Relaxed structures from a DFT study of these cases:
- bis(diethylamino)silane adsorbed on amorphous Si3N4 with 4.3 NH2 and 4.3 NH per nm²
- the reaction N-H* + SiH2(NEt2)2 → N-SiH2(NEt2)* + HNEt2 (SiH2(NEt2)2 = bis(diethylamino)silane) on amorphous Si3N4 with 4.3 NH2 and 4.3 NH per nm²
- the reaction N-H* + SiH2(NEt2)2 → N-SiH(NEt2)2* + H2 (SiH2(NEt2)2 = bis(diethylamino)silane) on amorphous Si3N4 with 4.3 NH2 and 4.3 NH per nm²

They can include metastable forms and reference structures, such as a clean host or a free molecule. Learned potentials proposed many of the starting structures, and made any amorphous part.

A slab (H56N92Si62), relaxed in r2SCAN+rVV10 with the first 78 atoms held:
210
Lattice="14.8504 0 0 -0.2059 15.6823 0 0 0 32.5" pbc="T T F"
H 13.02 4.703 6
H 5.492 12.544 6
H 11.577 2.737 6.169
H 2.224 5.796 6.18
H 4.048 10.578 6.169
H 9.546 13.637 6.18
H 4.895 0.087 6.398
H 6.408 2.757 6.418
H 12.217 7.928 6.398
H 13.73 10.598 6.418
H 0.223 4.558 6.589
H 7.545 12.399 6.589
H 4.157 3.87 6.727
H 11.479 11.711 6.727
H 0.017 7.137 6.786
H 7.34 14.978 6.786
Si 12.192 3.86 6.898
Si 4.664 11.701 6.898
H 9.923 7.277 7.009
H 2.395 15.118 7.009
H 13.265 0.943 7.178
H 5.736 8.784 7.178
N 12.342 7.451 7.282
N 4.814 15.292 7.282
H 1.965 1.413 7.474
N 8.97 2.868 7.483
N 0.587 4.529 7.536
Si 2.178 5.07 7.478
H 9.287 9.254 7.474
N 1.441 10.709 7.483
N 7.909 12.37 7.536
Si 9.501 12.911 7.478
N 3.631 4.099 7.553
H 8.647 6.42 7.608
H 5.314 6.986 7.606
N 10.953 11.94 7.553
H 1.118 14.262 7.608
H 12.636 14.827 7.606
Si 7.124 2.7 7.714
N 10.98 4.927 7.706
Si 14.446 10.541 7.714
N 3.452 12.768 7.706
N 5.484 6.014 7.828
N 12.807 13.855 7.828
Si 10.975 6.671 7.867
Si 13.918 7.426 7.882
Si 3.447 14.512 7.867
Si 6.389 15.267 7.882
N 8.33 5.551 8.019
N 0.802 13.392 8.019
N 13.073 3.293 8.276
N 5.545 11.134 8.276
N 2.119 1.667 8.433
Si 9.514 4.366 8.401
N 9.441 9.508 8.433
Si 1.986 12.207 8.401
N 6.909 1.189 8.522
Si 13.011 1.568 8.501
N 14.232 9.03 8.522
Si 5.483 9.41 8.501
Si 4.238 5.205 8.708
Si 11.56 13.046 8.708
Si 14.318 4.451 8.774
Si 6.811 5.541 8.783
N 2.79 6.118 8.84
Si 6.79 12.292 8.774
Si 14.133 13.382 8.783
N 10.112 13.959 8.84
Si 9.845 1.893 8.914
N 6.641 3.792 8.904
Si 2.317 9.734 8.914
N 13.964 11.633 8.904
N 11.346 1.037 8.985
N 3.818 8.878 8.985
N 14.023 6.166 9.137
N 6.495 14.007 9.137
N 10.729 7.092 9.543
N 3.201 14.934 9.543
Si 3.139 1.027 9.628
N 14.388 1.168 9.56
Si 0.962 2.193 9.615
Si 10.461 8.867 9.628
N 6.86 9.009 9.559
Si 8.284 10.034 9.615
N 9.862 3.391 9.788
Si 2.902 7.545 9.838
N 2.334 11.232 9.788
Si 10.224 15.386 9.838
N 9.028 0.709 9.891
N 1.5 8.55 9.891
N 4.623 1.684 9.998
Si 5.543 3.096 10.039
N 0.448 3.791 9.996
N 11.945 9.524 9.998
Si 12.865 10.936 10.039
N 7.771 11.632 9.995
Si 7.382 1.084 10.216
Si 14.704 8.925 10.216
N 4.678 4.534 10.344
N 6.42 6.386 10.316
N 12 12.375 10.343
N 13.742 14.227 10.316
N 2.148 1.867 10.807
Si 13.797 6.344 10.823
N 9.471 9.708 10.807
Si 6.269 14.185 10.823
Si 14.514 0.032 10.896
Si 6.985 7.873 10.897
N 6.79 2.483 11.094
Si 11.021 6.259 11.101
N 14.112 10.324 11.094
Si 3.494 14.1 11.101
N 6.357 0.112 11.254
N 12.507 5.325 11.269
N 13.679 7.953 11.254
N 4.979 13.166 11.269
Si 10.185 3.417 11.451
Si 5.721 5.369 11.511
N 3.518 7.369 11.458
Si 2.657 11.258 11.45
Si 13.043 13.21 11.511
N 10.84 15.211 11.458
Si 4.926 1.013 11.614
Si 0.705 4.341 11.619
N 0.393 5.976 11.591
N 8.426 7.31 11.617
Si 12.248 8.854 11.615
Si 8.027 12.182 11.619
N 7.715 13.817 11.591
N 0.898 15.15 11.617
N 11.711 2.663 11.835
N 9.953 5.095 11.76
N 4.183 10.504 11.832
N 2.425 12.936 11.759
N 11.075 7.672 12.142
N 3.547 15.513 12.141
N 2.309 4.33 12.238
N 9.631 12.171 12.238
N 13.69 0.747 12.264
Si 11.939 0.947 12.274
Si 2.691 2.664 12.261
N 6.161 8.588 12.265
Si 4.411 8.788 12.274
Si 10.014 10.505 12.26
Si 12.739 3.984 12.398
N 7.164 4.752 12.377
Si 8.518 5.783 12.426
Si 5.21 11.824 12.398
N 14.486 12.594 12.376
Si 0.99 13.625 12.426
N 9.085 2.653 12.516
Si 7.447 3.068 12.54
Si 3.104 5.923 12.541
H 0.527 6.463 12.47
N 1.557 10.495 12.517
Si -0.081 10.91 12.541
Si 10.425 13.764 12.541
H 7.852 14.304 12.47
N 4.34 2.337 12.583
N 14.401 3.465 12.579
N 11.662 10.178 12.583
N 6.873 11.305 12.579
Si 2.143 0.118 12.84
Si 9.465 7.959 12.841
N 4.754 5.662 12.898
N 12.076 13.503 12.898
Si 14.695 1.882 13.222
H 9.497 2.062 13.23
Si 7.167 9.723 13.223
H 1.969 9.901 13.228
N 1.621 1.703 13.316
N 8.943 9.544 13.316
H 4.799 2.6 13.448
H 12.121 10.441 13.449
H 5.084 5.176 13.72
H 12.406 13.017 13.72
N 2.141 6.471 13.843
N 9.461 14.314 13.84
N 11.336 0.919 13.908
N 8.995 6.641 13.879
N 3.804 8.764 13.906
N 1.468 14.482 13.88
N 6.745 2.497 14.027
N 12.318 4.581 13.957
N 14.068 10.34 14.029
N 4.787 12.415 13.959
H 11.404 4.995 14.069
H 3.867 12.816 14.074
H 6.824 1.504 14.213
H 2.166 7.417 14.188
H 14.151 9.348 14.219
H 9.495 15.258 14.191
H 11.585 0.074 14.412
H 11.748 1.691 14.423
H 1.6 5.824 14.391
H 4.051 7.923 14.416
H 4.208 9.542 14.42
H 8.93 13.665 14.396
H 9.552 6.266 14.633
H 2.033 14.105 14.626
H 12.563 4.002 14.749
H 5.04 11.835 14.747
N 14.049 1.816 14.83
H 7.065 2.999 14.845
N 6.522 9.656 14.831
H 14.384 10.848 14.845
H 13.921 0.868 15.165
H 6.377 8.71 15.161
H 14.645 2.294 15.497
H 7.125 10.122 15.5

A slab (C8H76N94Si63), relaxed in r2SCAN+rVV10 with the first 78 atoms held:
241
Lattice="14.8504 0 0 -0.2059 15.6823 0 0 0 32.5" pbc="T T F"
H 13.02 4.703 6
H 5.492 12.544 6
H 11.577 2.737 6.169
H 2.224 5.796 6.18
H 4.048 10.578 6.169
H 9.546 13.637 6.18
H 4.895 0.087 6.398
H 6.408 2.757 6.418
H 12.217 7.928 6.398
H 13.73 10.598 6.418
H 0.223 4.558 6.589
H 7.545 12.399 6.589
H 4.157 3.87 6.727
H 11.479 11.711 6.727
H 0.017 7.137 6.786
H 7.34 14.978 6.786
Si 12.192 3.86 6.898
Si 4.664 11.701 6.898
H 9.923 7.277 7.009
H 2.395 15.118 7.009
H 13.265 0.943 7.178
H 5.736 8.784 7.178
N 12.342 7.451 7.282
N 4.814 15.292 7.282
H 1.965 1.413 7.474
N 8.97 2.868 7.483
N 0.587 4.529 7.536
Si 2.178 5.07 7.478
H 9.287 9.254 7.474
N 1.441 10.709 7.483
N 7.909 12.37 7.536
Si 9.501 12.911 7.478
N 3.631 4.099 7.553
H 8.647 6.42 7.608
H 5.314 6.986 7.606
N 10.953 11.94 7.553
H 1.118 14.262 7.608
H 12.636 14.827 7.606
Si 7.124 2.7 7.714
N 10.98 4.927 7.706
Si 14.446 10.541 7.714
N 3.452 12.768 7.706
N 5.484 6.014 7.828
N 12.807 13.855 7.828
Si 10.975 6.671 7.867
Si 13.918 7.426 7.882
Si 3.447 14.512 7.867
Si 6.389 15.267 7.882
N 8.33 5.551 8.019
N 0.802 13.392 8.019
N 13.073 3.293 8.276
N 5.545 11.134 8.276
N 2.119 1.667 8.433
Si 9.514 4.366 8.401
N 9.441 9.508 8.433
Si 1.986 12.207 8.401
N 6.909 1.189 8.522
Si 13.011 1.568 8.501
N 14.232 9.03 8.522
Si 5.483 9.41 8.501
Si 4.238 5.205 8.708
Si 11.56 13.046 8.708
Si 14.318 4.451 8.774
Si 6.811 5.541 8.783
N 2.79 6.118 8.84
Si 6.79 12.292 8.774
Si 14.133 13.382 8.783
N 10.112 13.959 8.84
Si 9.845 1.893 8.914
N 6.641 3.792 8.904
Si 2.317 9.734 8.914
N 13.964 11.633 8.904
N 11.346 1.037 8.985
N 3.818 8.878 8.985
N 14.023 6.166 9.137
N 6.495 14.007 9.137
N 10.729 7.092 9.543
N 3.201 14.934 9.543
Si 3.139 1.027 9.628
N 14.387 1.171 9.564
Si 0.964 2.193 9.615
Si 10.456 8.864 9.631
N 6.859 9.008 9.566
Si 8.283 10.032 9.616
N 9.864 3.393 9.79
Si 2.9 7.544 9.837
N 2.334 11.231 9.787
Si 10.223 15.386 9.839
N 9.028 0.709 9.889
N 1.498 8.55 9.892
N 4.623 1.683 9.999
Si 5.542 3.096 10.039
N 0.464 3.796 9.982
N 11.938 9.524 10.004
Si 12.862 10.935 10.038
N 7.782 11.634 9.986
Si 7.383 1.089 10.217
Si 14.7 8.922 10.218
N 4.68 4.537 10.344
N 6.428 6.383 10.318
N 11.999 12.375 10.343
N 13.742 14.227 10.314
N 2.148 1.866 10.809
Si 13.791 6.339 10.821
N 9.459 9.695 10.817
Si 6.272 14.19 10.821
Si 14.514 0.03 10.897
Si 6.99 7.868 10.905
N 6.79 2.489 11.092
Si 11.013 6.253 11.104
N 14.101 10.319 11.099
Si 3.494 14.102 11.096
N 12.499 5.315 11.25
N 6.361 0.115 11.255
N 13.673 7.948 11.256
N 4.981 13.171 11.262
Si 10.183 3.414 11.457
Si 5.726 5.368 11.513
N 3.515 7.366 11.455
Si 2.655 11.259 11.451
Si 13.042 13.211 11.509
N 10.837 15.205 11.46
Si 4.928 1.013 11.616
Si 0.717 4.334 11.605
N 0.384 5.966 11.595
N 8.422 7.298 11.648
Si 12.242 8.851 11.621
Si 8.032 12.189 11.605
N 7.725 13.825 11.58
N 0.9 15.151 11.616
N 11.711 2.655 11.837
N 9.946 5.093 11.777
N 4.181 10.507 11.838
N 2.424 12.937 11.752
N 3.55 15.51 12.142
N 2.316 4.327 12.233
N 11.067 7.664 12.152
N 9.627 12.164 12.242
N 13.687 0.729 12.27
Si 11.937 0.939 12.279
Si 2.695 2.659 12.264
N 6.153 8.584 12.266
Si 4.399 8.786 12.271
Si 9.998 10.495 12.273
Si 12.763 3.967 12.367
N 7.164 4.753 12.388
Si 5.208 11.835 12.39
N 14.487 12.595 12.369
Si 0.991 13.624 12.421
N 9.08 2.633 12.505
Si 7.445 3.066 12.544
N 14.421 3.427 12.532
Si 8.517 5.776 12.462
Si 3.106 5.918 12.541
H 0.507 6.449 12.477
N 1.553 10.496 12.515
Si -0.084 10.913 12.539
N 6.871 11.316 12.55
Si 10.426 13.758 12.544
H 7.855 14.308 12.462
N 4.343 2.333 12.586
N 11.645 10.164 12.598
Si 2.148 0.113 12.842
N 4.757 5.665 12.899
Si 9.456 7.95 12.867
N 12.076 13.494 12.898
Si 14.703 1.868 13.215
H 9.495 2.063 13.234
Si 7.138 9.742 13.206
H 1.965 9.898 13.223
N 1.629 1.695 13.321
N 8.914 9.535 13.336
H 4.814 2.605 13.443
H 12.12 10.459 13.445
H 5.087 5.178 13.72
H 12.408 13.012 13.721
N 11.332 0.919 13.913
N 12.426 4.596 13.914
N 2.155 6.447 13.86
N 9.04 6.614 13.938
N 3.765 8.76 13.891
N 4.785 12.46 13.938
N 9.47 14.305 13.851
N 1.469 14.475 13.877
N 6.738 2.538 14.036
N 14.059 10.361 14.028
H 3.909 12.959 14.004
H 11.632 5.197 14.056
H 2.107 7.404 14.169
H 14.112 9.371 14.235
H 9.476 15.255 14.184
H 6.857 1.567 14.297
H 1.554 5.805 14.349
H 11.57 0.072 14.42
H 11.757 1.688 14.425
H 3.978 7.914 14.409
H 4.164 9.536 14.409
H 8.901 13.665 14.378
H 2.024 14.094 14.629
H 12.642 4.055 14.738
H 4.925 11.852 14.733
N 14.05 1.824 14.821
H 7.043 3.124 14.805
N 6.392 9.781 14.768
H 14.366 10.875 14.844
H 10.063 3.551 15.061
H 13.914 0.881 15.166
H 11.737 8.382 15.157
H 6.208 8.873 15.172
H 6.915 10.324 15.443
H 14.643 2.308 15.486
Si 9.56 6.171 15.511
H 10.995 5.814 15.556
H 10.794 9.744 15.759
H 8.816 2.651 15.872
C 9.481 3.516 15.988
N 8.694 4.755 16.059
C 11.473 8.943 16.059
H 7.572 7.915 16.287
H 8.595 9.323 16.411
H 6.062 3.884 16.497
H 12.385 9.399 16.453
N 9.548 7.463 16.651
C 8.408 8.334 16.854
H 11.014 2.364 16.979
C 10.828 8.019 17.087
C 10.421 3.263 17.163
C 7.841 4.881 17.241
H 7.362 5.861 17.201
C 6.753 3.822 17.34
H 11.106 4.103 17.302
H 11.512 7.197 17.314
H 7.165 2.811 17.371
H 10.678 8.555 18.03
H 9.875 3.113 18.096
H 8.433 4.88 18.17
H 6.177 3.966 18.256
C 7.989 8.497 18.312
H 7.095 9.123 18.381
H 7.771 7.53 18.767
H 8.768 8.978 18.904

A slab (C8H76N94Si63), relaxed in r2SCAN+rVV10 with the first 78 atoms held:
241
Lattice="14.8504 0 0 -0.2059 15.6823 0 0 0 32.5" pbc="T T F"
H 13.02 4.703 6
H 5.492 12.544 6
H 11.577 2.737 6.169
H 2.224 5.796 6.18
H 4.048 10.578 6.169
H 9.546 13.637 6.18
H 4.895 0.087 6.398
H 6.408 2.757 6.418
H 12.217 7.928 6.398
H 13.73 10.598 6.418
H 0.223 4.558 6.589
H 7.545 12.399 6.589
H 4.157 3.87 6.727
H 11.479 11.711 6.727
H 0.017 7.137 6.786
H 7.34 14.978 6.786
Si 12.192 3.86 6.898
Si 4.664 11.701 6.898
H 9.923 7.277 7.009
H 2.395 15.118 7.009
H 13.265 0.943 7.178
H 5.736 8.784 7.178
N 12.342 7.451 7.282
N 4.814 15.292 7.282
H 1.965 1.413 7.474
N 8.97 2.868 7.483
N 0.587 4.529 7.536
Si 2.178 5.07 7.478
H 9.287 9.254 7.474
N 1.441 10.709 7.483
N 7.909 12.37 7.536
Si 9.501 12.911 7.478
N 3.631 4.099 7.553
H 8.647 6.42 7.608
H 5.314 6.986 7.606
N 10.953 11.94 7.553
H 1.118 14.262 7.608
H 12.636 14.827 7.606
Si 7.124 2.7 7.714
N 10.98 4.927 7.706
Si 14.446 10.541 7.714
N 3.452 12.768 7.706
N 5.484 6.014 7.828
N 12.807 13.855 7.828
Si 10.975 6.671 7.867
Si 13.918 7.426 7.882
Si 3.447 14.512 7.867
Si 6.389 15.267 7.882
N 8.33 5.551 8.019
N 0.802 13.392 8.019
N 13.073 3.293 8.276
N 5.545 11.134 8.276
N 2.119 1.667 8.433
Si 9.514 4.366 8.401
N 9.441 9.508 8.433
Si 1.986 12.207 8.401
N 6.909 1.189 8.522
Si 13.011 1.568 8.501
N 14.232 9.03 8.522
Si 5.483 9.41 8.501
Si 4.238 5.205 8.708
Si 11.56 13.046 8.708
Si 14.318 4.451 8.774
Si 6.811 5.541 8.783
N 2.79 6.118 8.84
Si 6.79 12.292 8.774
Si 14.133 13.382 8.783
N 10.112 13.959 8.84
Si 9.845 1.893 8.914
N 6.641 3.792 8.904
Si 2.317 9.734 8.914
N 13.964 11.633 8.904
N 11.346 1.037 8.985
N 3.818 8.878 8.985
N 14.023 6.166 9.137
N 6.495 14.007 9.137
N 10.729 7.092 9.543
N 3.201 14.934 9.543
Si 3.139 1.027 9.629
N 14.388 1.171 9.561
Si 0.964 2.195 9.616
Si 10.458 8.866 9.63
N 6.858 9.015 9.564
Si 8.286 10.036 9.616
N 9.86 3.391 9.788
Si 2.901 7.546 9.837
N 2.336 11.231 9.788
Si 10.224 15.386 9.84
N 9.028 0.709 9.89
N 1.498 8.55 9.891
N 4.624 1.683 10.001
Si 5.543 3.094 10.039
N 0.453 3.793 9.992
N 11.943 9.523 10.003
Si 12.864 10.935 10.039
N 7.776 11.635 9.993
Si 7.383 1.085 10.218
Si 14.702 8.924 10.218
N 4.675 4.532 10.337
N 6.413 6.392 10.313
N 12.001 12.375 10.344
N 13.741 14.23 10.313
N 2.15 1.869 10.808
Si 13.793 6.34 10.822
N 9.468 9.706 10.811
Si 6.274 14.185 10.823
Si 14.513 0.033 10.896
Si 6.988 7.875 10.895
N 6.786 2.483 11.099
Si 11.018 6.254 11.098
N 14.108 10.322 11.097
Si 3.498 14.102 11.099
N 6.361 0.111 11.255
N 12.503 5.319 11.262
N 13.675 7.95 11.256
N 4.983 13.166 11.267
Si 10.18 3.413 11.452
Si 5.709 5.373 11.501
N 3.515 7.373 11.459
Si 2.659 11.258 11.451
Si 13.045 13.212 11.508
N 10.84 15.207 11.46
Si 4.931 1.015 11.617
Si 0.706 4.338 11.616
N 0.387 5.973 11.594
N 8.435 7.306 11.597
Si 12.242 8.848 11.619
Si 8.033 12.182 11.615
N 7.723 13.817 11.589
N 0.901 15.154 11.614
N 11.707 2.661 11.833
N 9.945 5.094 11.758
N 4.185 10.503 11.839
N 2.429 12.937 11.756
N 11.066 7.662 12.144
N 3.551 15.514 12.142
N 2.308 4.33 12.238
N 9.631 12.163 12.248
N 13.688 0.743 12.265
Si 11.937 0.946 12.277
Si 2.694 2.664 12.263
N 6.165 8.58 12.274
Si 4.41 8.786 12.278
Si 10.01 10.494 12.269
Si 12.744 3.977 12.391
N 7.151 4.757 12.365
Si 8.503 5.781 12.404
Si 5.214 11.828 12.396
N 14.491 12.598 12.365
Si 0.994 13.627 12.42
N 9.077 2.645 12.51
Si 7.441 3.074 12.546
Si 3.096 5.925 12.538
H 0.513 6.458 12.476
N 1.557 10.495 12.515
Si -0.08 10.915 12.539
Si 10.429 13.76 12.545
H 7.857 14.304 12.469
N 4.345 2.339 12.588
N 14.406 3.453 12.568
N 11.654 10.161 12.598
N 6.876 11.304 12.567
Si 2.147 0.118 12.84
Si 9.456 7.94 12.847
N 4.747 5.665 12.889
N 12.08 13.497 12.898
Si 14.699 1.876 13.223
Si 7.16 9.728 13.223
H 1.967 9.908 13.233
N 1.626 1.703 13.317
H 9.496 2.101 13.256
N 8.933 9.524 13.322
H 12.136 10.462 13.439
H 4.799 2.594 13.459
H 5.058 5.126 13.685
H 12.414 13.017 13.722
N 2.142 6.47 13.848
N 9.468 14.312 13.845
N 11.333 0.927 13.91
N 8.998 6.604 13.887
N 3.808 8.755 13.912
N 1.47 14.481 13.876
N 12.35 4.568 13.953
N 14.063 10.374 14.029
N 4.795 12.436 13.951
H 3.9 12.893 14.045
N 6.756 2.56 14.06
H 11.413 4.915 14.106
H 2.151 7.419 14.185
H 14.097 9.383 14.237
H 9.494 15.261 14.184
H 6.884 1.588 14.316
H 11.585 0.094 14.431
H 11.716 1.718 14.419
H 1.579 5.826 14.379
H 4.054 7.909 14.417
H 4.216 9.529 14.428
H 8.929 13.668 14.399
H 12.222 7.557 14.606
H 2.029 14.103 14.626
H 12.636 3.984 14.728
H 4.998 11.847 14.746
N 14.062 1.806 14.832
H 7.078 3.142 14.828
H 6.48 6.595 14.849
N 6.499 9.724 14.825
H 14.383 10.882 14.844
H 13.883 0.86 15.148
H 6.359 8.805 15.225
H 14.681 2.24 15.507
H 10.026 4.777 15.526
Si 9.246 6.045 15.481
H 7.067 10.26 15.471
H 5.341 4.429 15.615
C 12.442 7.814 15.645
H 4.333 5.877 15.766
H 13.508 7.637 15.822
H 12.248 8.881 15.785
C 6.454 6.278 15.896
H 9.91 9.168 15.912
C 5.238 5.388 16.132
N 7.722 5.628 16.189
H 11.842 5.909 16.426
N 10.167 7.125 16.46
H 6.317 7.189 16.509
C 11.609 6.963 16.598
H 8.547 8.39 16.68
C 9.641 8.463 16.713
H 5.09 5.173 17.191
C 7.805 4.979 17.497
H 7.083 4.154 17.55
H 8.795 4.519 17.574
H 11.904 7.177 17.633
C 10.059 9.049 18.055
H 11.129 9.262 18.085
H 9.534 9.99 18.231
C 7.6 5.913 18.684
H 6.604 6.361 18.681
H 8.338 6.716 18.662
H 9.83 8.367 18.876
H 7.712 5.367 19.623

A slab (C8H78N94Si63), relaxed in r2SCAN+rVV10 with the first 78 atoms held:
243
Lattice="14.8504 0 0 -0.2059 15.6823 0 0 0 32.5" pbc="T T F"
H 13.02 4.703 6
H 5.492 12.544 6
H 11.577 2.737 6.169
H 2.224 5.796 6.18
H 4.048 10.578 6.169
H 9.546 13.637 6.18
H 4.895 0.087 6.398
H 6.408 2.757 6.418
H 12.217 7.928 6.398
H 13.73 10.598 6.418
H 0.223 4.558 6.589
H 7.545 12.399 6.589
H 4.157 3.87 6.727
H 11.479 11.711 6.727
H 0.017 7.137 6.786
H 7.34 14.978 6.786
Si 12.192 3.86 6.898
Si 4.664 11.701 6.898
H 9.923 7.277 7.009
H 2.395 15.118 7.009
H 13.265 0.943 7.178
H 5.736 8.784 7.178
N 12.342 7.451 7.282
N 4.814 15.292 7.282
H 1.965 1.413 7.474
N 8.97 2.868 7.483
N 0.587 4.529 7.536
Si 2.178 5.07 7.478
H 9.287 9.254 7.474
N 1.441 10.709 7.483
N 7.909 12.37 7.536
Si 9.501 12.911 7.478
N 3.631 4.099 7.553
H 8.647 6.42 7.608
H 5.314 6.986 7.606
N 10.953 11.94 7.553
H 1.118 14.262 7.608
H 12.636 14.827 7.606
Si 7.124 2.7 7.714
N 10.98 4.927 7.706
Si 14.446 10.541 7.714
N 3.452 12.768 7.706
N 5.484 6.014 7.828
N 12.807 13.855 7.828
Si 10.975 6.671 7.867
Si 13.918 7.426 7.882
Si 3.447 14.512 7.867
Si 6.389 15.267 7.882
N 8.33 5.551 8.019
N 0.802 13.392 8.019
N 13.073 3.293 8.276
N 5.545 11.134 8.276
N 2.119 1.667 8.433
Si 9.514 4.366 8.401
N 9.441 9.508 8.433
Si 1.986 12.207 8.401
N 6.909 1.189 8.522
Si 13.011 1.568 8.501
N 14.232 9.03 8.522
Si 5.483 9.41 8.501
Si 4.238 5.205 8.708
Si 11.56 13.046 8.708
Si 14.318 4.451 8.774
Si 6.811 5.541 8.783
N 2.79 6.118 8.84
Si 6.79 12.292 8.774
Si 14.133 13.382 8.783
N 10.112 13.959 8.84
Si 9.845 1.893 8.914
N 6.641 3.792 8.904
Si 2.317 9.734 8.914
N 13.964 11.633 8.904
N 11.346 1.037 8.985
N 3.818 8.878 8.985
N 14.023 6.166 9.137
N 6.495 14.007 9.137
N 10.729 7.092 9.543
N 3.201 14.934 9.543
Si 3.138 1.026 9.627
N 14.388 1.168 9.56
Si 0.962 2.194 9.615
Si 10.46 8.867 9.628
N 6.859 9.005 9.561
Si 8.283 10.033 9.617
N 9.863 3.392 9.787
Si 2.902 7.545 9.838
N 2.333 11.232 9.788
Si 10.225 15.387 9.837
N 9.029 0.709 9.891
N 1.499 8.551 9.891
N 4.622 1.682 9.989
Si 5.542 3.095 10.036
N 0.448 3.791 9.996
N 11.944 9.525 10
Si 12.865 10.936 10.04
N 7.767 11.63 10
Si 7.382 1.085 10.214
Si 14.704 8.926 10.216
N 4.678 4.533 10.344
N 6.424 6.379 10.32
N 12.002 12.377 10.344
N 13.747 14.227 10.317
N 2.147 1.866 10.807
Si 13.797 6.345 10.822
N 9.469 9.704 10.809
Si 6.272 14.186 10.824
Si 14.518 0.032 10.897
Si 6.985 7.869 10.9
N 6.789 2.482 11.085
Si 11.02 6.258 11.101
N 14.113 10.325 11.094
Si 3.496 14.102 11.101
N 6.357 0.113 11.252
N 12.508 5.325 11.27
N 13.678 7.954 11.254
N 4.981 13.167 11.27
Si 10.185 3.415 11.45
Si 5.727 5.359 11.515
N 3.516 7.372 11.459
Si 2.657 11.257 11.45
Si 13.05 13.208 11.51
N 10.846 15.211 11.455
Si 4.927 1.018 11.607
Si 0.704 4.345 11.618
N 0.393 5.979 11.59
N 8.422 7.302 11.627
Si 12.246 8.853 11.616
Si 8.026 12.184 11.623
N 7.716 13.818 11.595
N 0.901 15.151 11.62
N 11.713 2.661 11.826
N 9.955 5.092 11.763
N 4.183 10.503 11.832
N 2.429 12.936 11.762
N 11.073 7.67 12.142
N 3.55 15.515 12.143
N 2.308 4.333 12.236
N 9.631 12.17 12.241
N 13.694 0.748 12.266
Si 11.944 0.948 12.271
Si 2.69 2.667 12.258
N 6.162 8.59 12.266
Si 4.411 8.787 12.274
Si 10.012 10.502 12.262
Si 12.737 3.982 12.394
N 7.166 4.739 12.389
Si 8.519 5.774 12.434
Si 5.206 11.825 12.398
N 14.492 12.594 12.378
Si 0.995 13.625 12.429
N 9.088 2.654 12.516
Si 7.443 3.048 12.543
Si 3.107 5.924 12.542
H 0.528 6.467 12.469
N 1.559 10.493 12.518
Si -0.08 10.909 12.541
Si 10.434 13.762 12.534
H 7.864 14.304 12.475
N 4.335 2.342 12.571
N 14.4 3.469 12.581
N 11.661 10.176 12.585
N 6.87 11.312 12.591
Si 2.146 0.121 12.842
Si 9.464 7.954 12.844
N 4.757 5.662 12.896
N 12.083 13.5 12.897
Si 14.697 1.887 13.224
H 9.488 2.037 13.213
Si 7.165 9.725 13.227
H 1.971 9.898 13.228
N 1.62 1.707 13.315
N 8.94 9.541 13.316
H 4.814 2.613 13.424
H 12.119 10.439 13.451
H 5.097 5.209 13.731
H 12.412 13.013 13.718
N 2.146 6.469 13.846
N 9.466 14.34 13.818
N 11.349 0.928 13.911
N 9.003 6.635 13.889
N 3.809 8.758 13.909
N 1.475 14.484 13.883
H 6.675 1.374 14
N 6.723 2.385 13.961
N 12.302 4.562 13.959
N 14.069 10.34 14.029
N 4.757 12.418 13.955
H 3.817 12.779 14.047
H 11.369 4.932 14.071
H 2.172 7.413 14.197
H 14.151 9.348 14.221
H 9.575 15.279 14.17
H 11.634 0.1 14.424
H 11.746 1.72 14.409
H 1.603 5.82 14.39
H 4.059 7.912 14.41
H 4.226 9.528 14.425
H 9.04 13.696 14.463
H 9.59 6.26 14.62
H 2.043 14.111 14.629
H 12.563 3.975 14.74
H 5 11.83 14.742
N 14.051 1.829 14.833
N 6.521 9.663 14.836
H 14.382 10.848 14.846
H 7.026 2.71 14.875
H 5.913 15.063 14.879
H 4.253 0.51 15.024
H 13.933 0.884 15.181
H 6.399 8.717 15.18
H 7.574 15.544 15.166
H 8.705 4.11 15.261
H 7.17 13.06 15.385
H 14.639 2.323 15.494
H 6.885 5.418 15.518
H 7.11 10.154 15.499
H 5.55 4.254 15.606
C 6.681 15.15 15.659
H 9.487 2.644 15.801
H 4.321 2.034 15.906
C 4.119 0.965 16.009
C 8.971 3.539 16.162
C 6.173 4.935 16.192
C 6.983 13.758 16.206
H 3.071 0.838 16.291
H 10.837 4.588 16.451
H 5.529 5.713 16.61
N 6.46 0.412 16.69
H 6.133 13.368 16.769
N 7.762 3.107 16.861
H 7.848 13.785 16.874
C 5.047 0.334 17.042
C 9.927 4.367 17.012
H 4.561 14.965 17.188
H 8.899 0.872 17.314
C 6.868 4.173 17.317
H 9.488 5.322 17.309
Si 7.554 1.492 17.448
H 10.208 3.825 17.918
H 4.908 0.823 18.011
H 6.11 3.716 17.961
H 7.414 4.882 17.953
H 7.05 1.627 18.84
